Relaxed surfaces of ScRu (Pm-3m)

Miller indices refer to the conventional cell with roughly a = 3.2 Å. A slab's termination, or an adsorbate's site, needn't be the most stable one. Unless it was free, the lattice is the bulk crystal's, which may come from another functional.

A (311) slab (15 Ru and 15 Sc atoms), relaxed in PBEsol with the first 12 atoms held:
30
Lattice="4.4784 0 0 2.2392 7.4266 0 0 0 28.7446" pbc="T T F"
Sc 2.239 0.675 11.747
Ru 2.239 3.376 12.224
Sc 2.239 6.076 12.701
Ru 4.478 1.35 13.179
Sc 4.478 4.051 13.656
Ru 4.478 6.751 14.134
Sc 2.239 2.025 14.611
Ru 2.239 4.726 15.088
Sc 0 0 15.566
Ru 4.478 2.701 16.043
Sc 4.478 5.401 16.521
Ru 2.239 0.675 16.998
Ru 2.239 3.778 7.486
Sc 4.478 1.521 7.861
Ru 4.478 3.945 8.392
Sc 4.478 6.712 8.871
Ru 2.239 2.053 9.228
Sc 2.239 4.79 9.929
Ru 4.478 0.064 10.179
Sc 4.478 2.671 10.846
Ru 4.478 5.432 11.199
Sc 2.239 3.395 17.486
Ru 2.239 6.065 18
Sc 4.478 1.371 18.367
Ru 4.478 4.044 19.028
Sc 4.478 6.805 19.358
Ru 2.239 2.019 19.925
Sc 2.239 4.734 20.29
Ru 4.478 0.137 20.626
Sc 4.478 2.468 21.223

A (110) slab (7 Ru and 7 Sc atoms), relaxed in PBEsol:
14
Lattice="3.1667 0 0 0 4.4784 0 0 0 28.3353" pbc="T T F"
Sc 0 0 7.476
Ru 1.583 2.239 7.53
Ru 1.583 0 9.657
Sc 0 2.239 9.705
Sc 0 0 11.938
Ru 1.583 2.239 11.925
Ru 1.583 0 14.168
Sc 0 2.239 14.168
Sc 0 0 16.397
Ru 1.583 2.239 16.411
Sc 0 2.239 18.63
Ru 1.583 0 18.679
Ru 1.583 2.239 20.805
Sc 0 0 20.859

A (311) slab (30 Ru and 30 Sc atoms), relaxed in PBEsol:
60
Lattice="4.4784 0 0 0 14.8532 0 0 0 29.222" pbc="T T F"
Ru 0 11.201 7.51
Sc 2.239 8.928 7.889
Sc 0 1.598 7.995
Ru 2.239 11.366 8.415
Ru 0 3.927 8.588
Sc 0 6.709 8.93
Sc 2.239 14.162 8.887
Ru 0 9.47 9.246
Ru 2.239 2.04 9.296
Sc 2.239 4.676 9.855
Sc 0 12.206 9.957
Ru 0 0.049 10.203
Ru 2.239 7.445 10.181
Sc 0 2.693 10.863
Sc 2.239 10.083 10.863
Ru 0 5.418 11.218
Ru 2.239 12.852 11.219
Sc 2.239 0.676 11.725
Sc 0 8.078 11.763
Ru 2.239 3.387 12.24
Ru 0 10.794 12.238
Sc 2.239 6.076 12.686
Sc 0 13.517 12.726
Ru 0 1.342 13.193
Ru 2.239 8.773 13.189
Sc 0 4.061 13.665
Sc 2.239 11.491 13.668
Ru 0 6.752 14.119
Ru 2.239 14.179 14.125
Sc 2.239 2.025 14.611
Sc 0 9.452 14.611
Ru 2.239 4.725 15.097
Ru 0 12.153 15.103
Sc 2.239 7.413 15.554
Sc 0 14.843 15.557
Ru 0 2.708 16.029
Ru 2.239 10.131 16.033
Sc 0 5.387 16.496
Sc 2.239 12.828 16.536
Ru 2.239 0.663 16.982
Ru 0 8.11 16.984
Sc 2.239 3.375 17.497
Sc 0 10.826 17.459
Ru 2.239 6.052 18.003
Ru 0 13.487 18.004
Sc 0 1.357 18.359
Sc 2.239 8.821 18.359
Ru 0 4.002 19.019
Ru 2.239 11.459 19.041
Sc 0 6.698 19.265
Sc 2.239 14.228 19.367
Ru 2.239 2.011 19.926
Ru 0 9.434 19.976
Sc 2.239 4.742 20.335
Sc 0 12.195 20.292
Ru 0 0.124 20.634
Ru 2.239 7.538 20.807
Sc 0 2.453 21.227
Sc 2.239 9.977 21.333
Ru 0 7.703 21.712

A (320) slab (30 Ru and 30 Sc atoms), relaxed in PBEsol:
60
Lattice="3.1667 0 0 0 22.8356 0 0 0 28.0744" pbc="T T F"
Ru 1.583 21.988 7.851
Sc 0 1.626 8.002
Sc 0 13.477 7.994
Ru 1.583 3.802 8.387
Ru 1.583 15.482 8.436
Sc 0 6.043 8.733
Sc 0 17.691 8.775
Ru 1.583 8.232 9.161
Ru 1.583 19.9 9.226
Sc 0 10.443 9.505
Ru 1.583 12.764 9.923
Sc 0 21.98 9.907
Ru 1.583 1.288 10.117
Sc 0 3.466 10.549
Sc 0 15.025 10.593
Ru 1.583 5.669 10.879
Ru 1.583 17.22 10.95
Sc 0 7.861 11.314
Sc 0 19.331 11.511
Ru 1.583 10.1 11.648
Ru 1.583 21.513 12.024
Sc 0 12.291 12.158
Sc 0 0.896 12.408
Ru 1.583 3.069 12.735
Ru 1.583 14.51 12.699
Sc 0 5.245 13.122
Sc 0 16.726 13.225
Ru 1.583 7.452 13.494
Ru 1.583 18.9 13.712
Sc 0 9.658 13.884
Sc 0 21.082 14.191
Ru 1.583 11.84 14.362
Ru 1.583 0.453 14.58
Sc 0 14.015 14.85
Sc 0 2.659 14.953
Ru 1.583 4.835 15.339
Ru 1.583 16.23 15.375
Sc 0 7.009 15.666
Sc 0 18.449 15.917
Ru 1.583 9.227 16.05
Ru 1.583 20.64 16.426
Sc 0 11.41 16.563
Sc 0 0.044 16.76
Ru 1.583 13.521 17.125
Ru 1.583 2.235 17.195
Sc 0 4.439 17.526
Sc 0 15.715 17.482
Ru 1.583 6.617 17.958
Sc 0 8.76 18.167
Ru 1.583 17.976 18.152
Sc 0 20.297 18.569
Ru 1.583 10.84 18.848
Ru 1.583 22.508 18.913
Sc 0 1.862 19.341
Sc 0 13.05 19.3
Ru 1.583 15.258 19.639
Ru 1.583 4.103 19.687
Sc 0 6.279 20.073
Sc 0 17.263 20.08
Ru 1.583 8.752 20.223

A (320) slab (15 Ru and 15 Sc atoms), relaxed in PBEsol with the first 12 atoms held:
30
Lattice="3.1667 0 0 0 11.4178 0 0 0 27.6352" pbc="T T F"
Sc 0 7.905 11.402
Ru 1.583 10.1 11.841
Sc 0 0.878 12.281
Ru 1.583 3.074 12.72
Sc 0 5.27 13.159
Ru 1.583 7.465 13.598
Sc 0 9.661 14.037
Ru 1.583 0.439 14.476
Sc 0 2.635 14.915
Ru 1.583 4.831 15.355
Sc 0 7.026 15.794
Ru 1.583 9.222 16.233
Ru 1.583 11.039 7.73
Sc 0 1.754 7.919
Ru 1.583 3.963 8.428
Sc 0 6.199 8.758
Ru 1.583 8.386 9.18
Sc 0 10.533 9.684
Ru 1.583 1.344 10.069
Sc 0 3.544 10.548
Ru 1.583 5.749 10.907
Sc 0 0.007 16.634
Ru 1.583 2.174 17.125
Sc 0 4.365 17.486
Ru 1.583 6.6 18.083
Sc 0 8.858 18.418
Ru 1.583 11.015 18.803
Sc 0 1.713 19.271
Ru 1.583 3.925 19.649
Sc 0 5.909 20.062

A (211) slab (12 Ru and 12 Sc atoms), relaxed in PBEsol:
24
Lattice="4.4784 0 0 0 5.4849 0 0 0 29.1209" pbc="T T F"
Sc 0 0.073 7.502
Ru 0 2.627 7.683
Ru 2.239 0.92 8.692
Sc 2.239 3.616 8.756
Ru 0 4.566 9.968
Sc 0 1.808 10.088
Ru 2.239 2.753 11.335
Sc 2.239 5.472 11.316
Ru 0 0.913 12.625
Sc 0 3.661 12.624
Sc 2.239 1.824 13.919
Ru 2.239 4.568 13.911
Sc 0 0.005 15.202
Ru 0 2.745 15.21
Ru 2.239 0.915 16.496
Sc 2.239 3.653 16.497
Sc 0 1.841 17.805
Ru 0 4.561 17.786
Sc 2.239 0.02 19.033
Ru 2.239 2.747 19.153
Ru 0 0.908 20.429
Sc 0 3.697 20.365
Ru 2.239 4.686 21.438
Sc 2.239 1.755 21.619

A (111) slab (16 Ru and 16 Sc atoms), relaxed in PBEsol:
32
Lattice="4.4784 0 0 0 7.7569 0 0 0 29.5265" pbc="T T F"
Ru 0 0.354 7.941
Sc 0 2.82 8.288
Sc 2.239 6.343 8.346
Ru 2.239 1.131 9.082
Ru 0 5.237 9.279
Sc 2.239 3.842 10.218
Sc 0 7.756 10.356
Ru 0 2.618 11.018
Ru 2.239 6.443 11.071
Sc 2.239 1.307 12.024
Sc 0 5.153 12.037
Ru 2.239 3.881 12.913
Ru 0 0.013 12.965
Sc 0 2.594 13.85
Sc 2.239 6.457 13.853
Ru 2.239 1.299 14.756
Ru 0 5.165 14.771
Sc 0 0.007 15.673
Sc 2.239 3.87 15.677
Ru 0 2.583 16.614
Ru 2.239 6.451 16.562
Sc 2.239 1.311 17.489
Sc 0 5.157 17.502
Ru 0 0.021 18.455
Ru 2.239 3.846 18.509
Sc 2.239 6.465 19.17
Sc 0 2.622 19.308
Ru 2.239 1.227 20.247
Ru 0 5.333 20.444
Sc 0 0.121 21.18
Sc 2.239 3.644 21.239
Ru 2.239 6.11 21.586

A (221) slab (30 Ru and 30 Sc atoms), relaxed in PBEsol:
60
Lattice="7.081 0 0 -2.8324 8.4972 0 0 0 30.7336" pbc="T T F"
Ru 1.147 0.396 7.766
Sc 1.268 2.941 8.054
Sc -0.069 6.905 8.06
Ru 3.433 1.157 8.601
Ru 2.152 5.425 8.668
Sc 4.339 3.763 8.942
Sc 2.886 8.077 8.943
Ru 6.367 2.082 9.515
Ru 4.93 6.402 9.506
Sc 1.426 0.474 10.235
Sc -0.011 4.719 10.197
Ru 2.142 3.09 10.565
Ru 0.729 7.31 10.566
Sc 4.26 1.421 11.128
Sc 2.846 5.67 11.132
Ru 4.944 4.004 11.605
Ru 3.521 8.258 11.657
Sc -0.004 2.365 12.222
Sc -1.422 6.601 12.222
Ru 0.716 4.96 12.73
Ru 2.131 0.71 12.761
Sc 2.845 3.31 13.249
Sc 1.42 7.555 13.252
Ru 4.958 1.654 13.769
Ru 3.542 5.901 13.774
Sc 5.658 4.249 14.315
Sc 4.242 8.492 14.325
Ru 0.71 2.6 14.833
Ru -0.708 6.841 14.839
Sc 2.832 0.944 15.367
Sc 1.416 5.193 15.367
Ru 3.541 3.544 15.894
Ru 2.122 7.786 15.901
Sc 5.672 1.894 16.408
Sc 4.255 6.137 16.418
Ru 0.706 0.234 16.965
Ru -0.71 4.485 16.96
Sc 1.412 2.831 17.482
Sc -0.013 7.076 17.485
Ru 3.534 1.178 17.973
Ru 2.117 5.425 18.004
Sc 4.254 3.784 18.512
Sc 2.836 8.021 18.512
Ru -0.689 2.127 19.077
Ru -2.111 6.382 19.129
Sc 1.405 0.467 19.606
Sc -0.014 4.716 19.601
Ru 2.103 3.076 20.168
Ru 0.691 7.296 20.169
Sc 4.239 1.414 20.498
Sc 2.843 5.667 20.537
Ru 4.983 3.983 21.228
Ru 3.546 8.303 21.218
Sc -0.053 2.309 21.791
Sc -1.506 6.623 21.792
Ru 2.232 0.732 22.132
Ru 0.681 4.96 22.066
Sc 2.901 3.481 22.674
Sc 1.564 7.444 22.68
Ru 4.518 1.492 22.968

A (310) slab (15 Ru and 15 Sc atoms), relaxed in PBEsol:
30
Lattice="3.1667 0 0 0 10.0141 0 0 0 28.9197" pbc="T T F"
Sc 0 4.226 7.572
Ru 1.583 8.699 7.695
Sc 0 0.853 8.381
Ru 1.583 6.102 8.469
Ru 1.583 3.027 9.286
Sc 0 7.992 9.593
Ru 1.583 0.028 10.386
Sc 0 4.993 10.5
Sc 0 2.008 11.392
Ru 1.583 6.981 11.528
Ru 1.583 4 12.458
Sc 0 9.033 12.477
Ru 1.583 1.024 13.408
Sc 0 6.001 13.494
Sc 0 3.004 14.46
Ru 1.583 8.011 14.46
Sc 0 0.008 15.426
Ru 1.583 4.985 15.511
Sc 0 6.989 16.443
Ru 1.583 2.009 16.462
Ru 1.583 9.041 17.392
Sc 0 4.001 17.527
Sc 0 1.015 18.42
Ru 1.583 5.981 18.533
Sc 0 8.03 19.326
Ru 1.583 2.982 19.634
Sc 0 5.155 20.538
Ru 1.583 9.921 20.45
Ru 1.583 7.324 21.224
Sc 0 1.783 21.348

A (221) slab (15 Ru and 15 Sc atoms), relaxed in PBEsol with the first 14 atoms held:
30
Lattice="4.4784 0 0 2.2392 6.7176 0 0 0 30.2058" pbc="T T F"
Ru 2.239 5.971 11.672
Sc 2.239 0.746 12.2
Ru 4.478 2.239 12.728
Sc 2.239 3.732 13.256
Ru 4.478 5.225 13.783
Sc 0 0 14.311
Ru 2.239 1.493 14.839
Sc 4.478 2.986 15.367
Ru 2.239 4.478 15.895
Sc 4.478 5.971 16.422
Ru 4.478 0.746 16.95
Sc 2.239 2.239 17.478
Ru 4.478 3.732 18.006
Sc 2.239 5.225 18.534
Ru 4.478 0.901 7.793
Sc 2.239 2.235 8.001
Ru 4.478 3.658 8.609
Sc 2.239 5.27 9
Ru 2.239 0.012 9.444
Sc 4.478 1.507 10.192
Ru 2.239 3.02 10.593
Sc 4.478 4.508 11.134
Ru 4.478 6.714 19.102
Sc 4.478 1.491 19.585
Ru 2.239 2.983 20.169
Sc 4.478 4.461 20.579
Ru 2.239 5.982 21.174
Sc 2.239 0.678 21.745
Ru 4.478 2.208 22.095
Sc 2.239 3.775 22.603

A (210) slab (22 Ru and 22 Sc atoms), relaxed in PBEsol:
44
Lattice="3.1667 0 0 0 14.162 0 0 0 30.4782" pbc="T T F"
Ru 1.583 13.295 7.761
Sc 0 1.295 8.191
Sc 0 8.768 8.245
Ru 1.583 3.426 8.914
Ru 1.583 10.712 8.884
Sc 0 5.573 9.49
Sc 0 12.738 9.714
Ru 1.583 7.809 10.124
Ru 1.583 0.703 10.286
Sc 0 2.808 11.005
Sc 0 9.911 11.052
Ru 1.583 4.971 11.591
Ru 1.583 12.018 11.786
Sc 0 7.07 12.333
Sc 0 0 12.459
Ru 1.583 2.126 13.113
Ru 1.583 9.204 13.129
Sc 0 4.252 13.78
Sc 0 11.33 13.888
Ru 1.583 6.381 14.462
Ru 1.583 13.448 14.574
Sc 0 1.416 15.239
Sc 0 8.497 15.239
Ru 1.583 3.546 15.904
Ru 1.583 10.613 16.016
Sc 0 5.665 16.591
Sc 0 12.743 16.698
Ru 1.583 7.79 17.349
Ru 1.583 0.706 17.365
Sc 0 2.832 18.019
Sc 0 9.924 18.145
Ru 1.583 4.977 18.692
Ru 1.583 12.023 18.887
Sc 0 7.083 19.426
Sc 0 0.025 19.473
Ru 1.583 2.13 20.192
Ru 1.583 9.186 20.354
Sc 0 4.256 20.764
Sc 0 11.421 20.988
Ru 1.583 6.282 21.594
Ru 1.583 13.568 21.564
Sc 0 8.226 22.233
Sc 0 1.538 22.288
Ru 1.583 3.7 22.717
